Relaxed structures: Pm-3m HoHg(110) on I41/amd NbBO4(110)

5 cells of HoHg(110) on 4 of NbBO4(110), with [1-10] along [1-1-1]; the film is strained by +4.4% and −2.5% in the plane and −0.9% along its normal. The learned potential PET-MAD placed the film on the substrate, for up to three pairs of terminations. DFT then relaxed up to 6 Å on each side of the interface, with the rest of the substrate held and the rest of the film rigid, and the same atoms of each slab alone.

The interface (32 B, 25 Hg, 25 Ho, 32 Nb and 128 O atoms), relaxed in r2SCAN+rVV10:
242
Lattice="5.1801 0 0 1.2433 18.607 0 0 0 43.2" pbc="T T F"
O 4.199 3.604 6.744
O 1.92 8.256 6.744
O 4.821 12.908 6.744
O 2.542 17.56 6.744
O 3.9 1.044 6.753
O 1.621 5.696 6.753
O 4.521 10.347 6.753
O 2.242 14.999 6.753
B 4.041 2.324 7.497
B 1.762 6.976 7.497
B 4.662 11.628 7.497
B 2.383 16.279 7.497
Nb 2.589 0.001 7.721
Nb 5.49 4.652 7.721
Nb 3.211 9.304 7.721
Nb 6.112 13.956 7.721
O 2.803 2.059 8.36
O 5.266 2.601 8.377
O 0.524 6.711 8.36
O 2.986 7.253 8.377
O 3.425 11.363 8.36
O 5.887 11.905 8.377
O 1.146 16.015 8.36
O 3.608 16.556 8.377
O 1.191 0.373 9.077
O 1.706 4.284 9.084
O 4.091 5.024 9.077
O 4.607 8.935 9.084
O 1.812 9.676 9.077
O 2.328 13.587 9.084
O 4.713 14.328 9.077
O 5.229 18.239 9.084
Nb 1.45 2.327 9.835
Nb 4.351 6.979 9.835
Nb 2.071 11.631 9.835
Nb 4.972 16.283 9.835
B 5.18 0.001 9.87
B 2.9 4.652 9.87
B 5.801 9.304 9.87
B 3.522 13.956 9.87
O 5.029 1.22 10.642
O 3.057 3.431 10.637
O 2.75 5.872 10.642
O 0.777 8.082 10.637
O 5.651 10.524 10.642
O 3.678 12.734 10.637
O 3.372 15.175 10.642
O 1.399 17.386 10.637
O 2.434 1.226 11.253
O 0.468 3.427 11.254
O 5.335 5.878 11.253
O 3.369 8.079 11.254
O 3.056 10.529 11.253
O 1.09 12.73 11.254
O 5.956 15.181 11.253
O 3.991 17.382 11.254
B 2.59 0 12.039
Nb 4.04 2.326 12.039
B 0.311 4.652 12.039
Nb 1.761 6.978 12.039
B 3.212 9.303 12.039
Nb 4.662 11.629 12.039
B 0.932 13.955 12.039
Nb 2.383 16.281 12.039
O 3.764 0.397 12.824
O 4.317 4.254 12.824
O 1.485 5.049 12.824
O 2.038 8.906 12.824
O 4.386 9.701 12.824
O 4.939 13.558 12.824
O 2.106 14.353 12.824
O 2.66 18.209 12.824
O 0.277 1.928 13.451
O 2.624 2.723 13.451
O 3.178 6.58 13.451
O 5.525 7.375 13.451
O 0.898 11.232 13.451
O 3.246 12.027 13.451
O 3.799 15.884 13.451
O 6.147 16.679 13.451
Nb 0 0 14.236
B 1.45 2.326 14.236
Nb 2.901 4.652 14.236
B 4.351 6.978 14.236
Nb 0.622 9.303 14.236
B 2.072 11.629 14.236
Nb 3.522 13.955 14.236
B 4.973 16.281 14.236
O 1.61 1.097 15.022
O 1.291 3.555 15.022
O 4.511 5.749 15.022
O 4.192 8.207 15.022
O 2.232 10.4 15.022
O 1.912 12.858 15.022
O 5.133 15.052 15.022
O 4.813 17.51 15.022
O 4.2 1.097 15.649
O 3.881 3.555 15.649
O 1.921 5.749 15.649
O 1.602 8.207 15.649
O 4.822 10.4 15.649
O 4.503 12.858 15.649
O 2.542 15.052 15.649
O 2.223 17.51 15.649
Nb 2.59 0 16.434
B 4.04 2.326 16.434
Nb 0.311 4.652 16.434
B 1.761 6.978 16.434
Nb 3.212 9.303 16.434
B 4.662 11.629 16.434
Nb 0.932 13.955 16.434
B 2.383 16.281 16.434
O 2.867 1.928 17.22
O 5.214 2.723 17.22
O 0.587 6.58 17.22
O 2.935 7.375 17.22
O 3.488 11.232 17.22
O 5.836 12.027 17.22
O 1.209 15.884 17.22
O 3.557 16.679 17.22
O 1.174 0.397 17.846
O 1.727 4.254 17.846
O 4.075 5.049 17.846
O 4.628 8.906 17.846
O 1.795 9.701 17.846
O 2.349 13.558 17.846
O 4.696 14.353 17.846
O 5.25 18.209 17.846
B 0 0 18.632
Nb 1.45 2.326 18.632
B 2.901 4.652 18.632
Nb 4.351 6.978 18.632
B 0.622 9.303 18.632
Nb 2.072 11.629 18.632
B 3.522 13.955 18.632
Nb 4.973 16.281 18.632
O 5.015 1.232 19.421
O 3.053 3.43 19.417
O 2.748 5.873 19.417
O 0.786 8.071 19.421
O 5.649 10.524 19.437
O 3.666 12.733 19.426
O 3.379 15.178 19.426
O 1.396 17.386 19.436
O 1.078 12.735 20.048
O 5.968 15.175 20.048
O 2.401 1.241 20.08
O 0.475 3.43 20.078
O 5.327 5.873 20.078
O 3.401 8.063 20.08
O 3.064 10.523 20.078
O 3.981 17.387 20.078
B 2.558 0.003 20.829
Nb 4.032 2.369 20.809
Nb 1.77 6.935 20.809
B 3.244 9.3 20.829
Nb 4.651 11.668 20.847
B 0.933 13.955 20.841
Nb 2.394 16.242 20.847
B 0.311 4.652 20.877
O 4.928 13.578 21.634
O 2.117 14.332 21.634
O 3.702 0.425 21.655
O 4.327 4.233 21.673
O 1.474 5.07 21.673
O 2.1 8.878 21.654
O 4.357 9.71 21.706
O 2.688 18.2 21.706
O 0.9 11.317 22.248
O 6.145 16.593 22.247
O 0.328 1.895 22.275
O 5.473 7.408 22.273
O 2.637 2.72 22.372
O 3.164 6.583 22.371
O 3.294 11.998 22.409
O 3.751 15.912 22.41
B 1.33 2.653 22.805
B 4.472 6.65 22.803
Nb 0.705 9.382 22.884
Nb 6.34 18.528 22.884
B 2.038 11.704 23.137
Nb 3.523 13.955 23.083
B 5.008 16.206 23.138
Nb 2.901 4.651 23.218
O 1.127 3.497 23.856
O 4.675 5.806 23.854
O 1.874 12.935 23.887
O 5.173 14.975 23.887
O 2.006 10.502 24.006
O 5.041 17.407 24.007
O 0.314 0.677 24.607
O 5.492 8.623 24.606
Ho 0.933 13.954 25.535
Ho 5.35 2.639 25.639
Ho 0.458 6.659 25.636
Ho 0.964 10.261 25.951
Ho 6.087 17.643 25.951
Hg 2.904 4.649 26.122
Hg 3.745 12.141 26.096
Hg 3.304 15.761 26.098
Hg 2.611 0.987 26.424
Hg 3.196 8.308 26.423
Hg 0.315 4.649 28.142
Hg 0.106 1.002 28.527
Hg 5.701 8.293 28.526
Hg 0.902 12.194 28.472
Ho 3.526 13.951 28.529
Hg 6.15 15.709 28.473
Ho 2.793 2.87 28.619
Ho 3.015 6.426 28.619
Ho 3.376 10.321 28.608
Ho 3.675 17.58 28.608
Hg 2.655 0.926 31.102
Ho 0.189 2.787 31.102
Hg 2.903 4.647 31.102
Ho 0.438 6.508 31.102
Hg 3.152 8.369 31.102
Ho 0.686 10.229 31.102
Hg 3.401 12.09 31.102
Ho 0.935 13.951 31.102
Hg 3.649 15.812 31.102
Ho 1.184 17.672 31.102
Hg 0.067 0.929 33.738
Ho 2.78 2.789 33.708
Hg 0.316 4.65 33.738
Ho 3.028 6.511 33.708
Hg 0.564 8.371 33.738
Ho 3.277 10.232 33.708
Hg 0.813 12.093 33.738
Ho 3.525 13.954 33.708
Hg 1.062 15.814 33.738
Ho 3.774 17.675 33.708
Hg 2.652 0.933 36.325
Ho 0.188 2.788 36.316
Hg 2.901 4.654 36.325
Ho 0.436 6.509 36.316
Hg 3.15 8.376 36.325
Ho 0.685 10.231 36.316
Hg 3.398 12.097 36.325
Ho 0.933 13.952 36.316
Hg 3.647 15.819 36.325
Ho 1.182 17.674 36.316

The strained slab of Pm-3m HoHg(110) alone (25 Hg and 25 Ho atoms), relaxed in r2SCAN+rVV10:
50
Lattice="5.1801 0 0 1.2433 18.607 0 0 0 24" pbc="T T F"
Ho 0.19 2.786 6.901
Ho 0.439 6.507 6.901
Ho 0.688 10.229 6.901
Ho 0.936 13.95 6.901
Ho 1.185 17.671 6.901
Hg 2.657 0.925 6.968
Hg 2.905 4.646 6.968
Hg 3.153 8.367 6.968
Hg 3.402 12.089 6.968
Hg 3.651 15.81 6.968
Hg 0.07 0.926 9.406
Hg 0.319 4.648 9.407
Hg 0.568 8.37 9.406
Hg 0.816 12.09 9.407
Hg 1.065 15.813 9.407
Ho 2.781 2.783 9.469
Ho 3.03 6.505 9.469
Ho 3.279 10.226 9.469
Ho 3.527 13.947 9.469
Ho 3.776 17.669 9.469
Hg 2.655 0.924 11.997
Ho 0.189 2.784 11.997
Hg 2.903 4.645 11.997
Ho 0.438 6.506 11.997
Hg 3.152 8.367 11.997
Ho 0.686 10.227 11.997
Hg 3.401 12.088 11.997
Ho 0.935 13.949 11.997
Hg 3.649 15.809 11.997
Ho 1.183 17.67 11.997
Hg 0.067 0.926 14.633
Ho 2.779 2.787 14.604
Hg 0.316 4.648 14.633
Ho 3.028 6.509 14.604
Hg 0.564 8.369 14.633
Ho 3.277 10.23 14.604
Hg 0.813 12.091 14.633
Ho 3.525 13.951 14.604
Hg 1.061 15.812 14.633
Ho 3.774 17.673 14.604
Hg 2.652 0.931 17.22
Ho 0.187 2.786 17.212
Hg 2.901 4.652 17.22
Ho 0.436 6.507 17.212
Hg 3.149 8.374 17.22
Ho 0.685 10.229 17.212
Hg 3.398 12.095 17.22
Ho 0.933 13.95 17.212
Hg 3.647 15.816 17.22
Ho 1.182 17.672 17.212
